Relaxed structures from a DFT study of gaseous Sn(allyl)Me3; name: (allyl)trimethyltin

They can include metastable forms and fragments. An ion may have rearranged or come apart. Learned potentials proposed many of the starting structures.

The neutral form of Sn(allyl)Me3 (6 C, 14 H and 1 Sn atoms, singlet), relaxed in ωB97X-D3(BJ):
21
pbc="F F F"
Sn 0.539 -0.144 -0.526
C -2.178 0.887 1.991
C -1.013 0.228 2.007
C 0.278 0.715 1.432
H -3.09 0.442 2.399
H -2.256 1.898 1.574
H -0.995 -0.784 2.435
H 1.135 0.427 2.061
H 0.284 1.81 1.324
C 0.293 -2.259 -0.372
H 1.037 -2.689 0.316
H 0.415 -2.737 -1.355
H -0.711 -2.5 0.008
C -0.975 0.682 -1.778
H -1.95 0.615 -1.271
H -0.767 1.741 -1.994
H -1.039 0.14 -2.733
C 2.484 0.319 -1.277
H 2.629 1.408 -1.332
H 3.262 -0.101 -0.622
H 2.619 -0.099 -2.286

The cation of Sn(allyl)Me3 (6 C, 14 H and 1 Sn atoms, charge +1, doublet), relaxed in ωB97X-D3(BJ):
21
pbc="F F F"
Sn 0.445 -0.279 -0.721
C -2.022 0.844 1.711
C -0.791 0.213 1.882
C 0.433 0.775 1.495
H -2.949 0.371 2.049
H -2.089 1.836 1.254
H -0.779 -0.782 2.344
H 1.37 0.323 1.838
H 0.477 1.821 1.17
C 0.184 -2.319 -0.259
H 0.846 -2.614 0.567
H 0.45 -2.919 -1.143
H -0.86 -2.531 0.007
C -1.136 0.729 -1.684
H -2.109 0.363 -1.329
H -1.062 1.813 -1.52
H -1.065 0.541 -2.766
C 2.405 0.372 -1.155
H 2.47 1.467 -1.105
H 3.125 -0.077 -0.458
H 2.657 0.051 -2.178

The anion of Sn(allyl)Me3 (6 C, 14 H and 1 Sn atoms, charge -1, doublet), relaxed in ωB97X-D3(BJ):
21
pbc="F F F"
Sn 1.057 -0.003 -0.194
C -2.323 0.727 1.874
C -1.235 -0.075 2.026
C 0.166 0.305 2.035
H -2.223 1.817 1.805
H -3.331 0.308 1.789
H -1.428 -1.157 2.074
H 0.817 -0.346 2.632
H 0.364 1.368 2.232
C -0.03 -1.872 -0.554
H 0.198 -2.632 0.213
H 0.243 -2.284 -1.541
H -1.117 -1.686 -0.539
C -0.266 1.438 -1.16
H -1.215 1.526 -0.607
H 0.203 2.435 -1.22
H -0.487 1.101 -2.188
C 2.48 -0.215 -1.949
H 3.073 0.706 -2.078
H 3.168 -1.062 -1.786
H 1.885 -0.398 -2.864

The neutral form of Sn(allyl)Me2 (5 C, 11 H and 1 Sn atoms, doublet), relaxed in ωB97X-D3(BJ):
17
pbc="F F F"
Sn 0.445 -0.794 -1.208
C -1.04 0.357 2.063
C -1.494 0.203 0.811
C -1.369 -1.031 -0.017
H -1.138 1.309 2.591
H -0.567 -0.471 2.604
H -1.955 1.069 0.316
H -2.229 -1.173 -0.688
H -1.244 -1.935 0.599
C 0.375 1.185 -2.053
H 1.267 1.38 -2.666
H 0.345 1.919 -1.232
H -0.519 1.317 -2.68
C 2.071 -0.836 0.2
H 1.829 -0.148 1.025
H 3.006 -0.506 -0.276
H 2.218 -1.846 0.61

The cation of Sn(allyl)Me2 (5 C, 11 H and 1 Sn atoms, charge +1, singlet), relaxed in ωB97X-D3(BJ):
17
pbc="F F F"
Sn 0.678 0.168 0.111
C -0.056 -1.741 0.692
C -1.377 -1.047 0.577
C -1.859 -0.54 -0.591
H 0.184 -2.113 1.692
H 0.145 -2.485 -0.09
H -1.886 -0.773 1.51
H -2.77 0.065 -0.611
H -1.432 -0.828 -1.56
C 0.691 1.719 1.525
H 1.734 1.941 1.794
H 0.235 2.622 1.095
H 0.142 1.41 2.425
C 1.301 0.372 -1.886
H 1.065 -0.54 -2.449
H 2.39 0.528 -1.889
H 0.815 1.243 -2.346

The anion of Sn(allyl)Me2 (5 C, 11 H and 1 Sn atoms, charge -1, singlet), relaxed in ωB97X-D3(BJ):
17
pbc="F F F"
Sn 0.468 -1.04 -1.46
C -1.007 0.383 2.016
C -1.411 0.182 0.744
C -1.322 -1.052 -0.049
H -1.051 1.375 2.479
H -0.589 -0.433 2.617
H -1.798 1.059 0.204
H -2.197 -1.184 -0.706
H -1.199 -1.952 0.577
C 0.373 1.138 -1.907
H 1.207 1.416 -2.577
H 0.455 1.738 -0.984
H -0.569 1.406 -2.418
C 1.96 -0.795 0.157
H 1.607 -0.053 0.895
H 2.917 -0.439 -0.267
H 2.156 -1.748 0.68
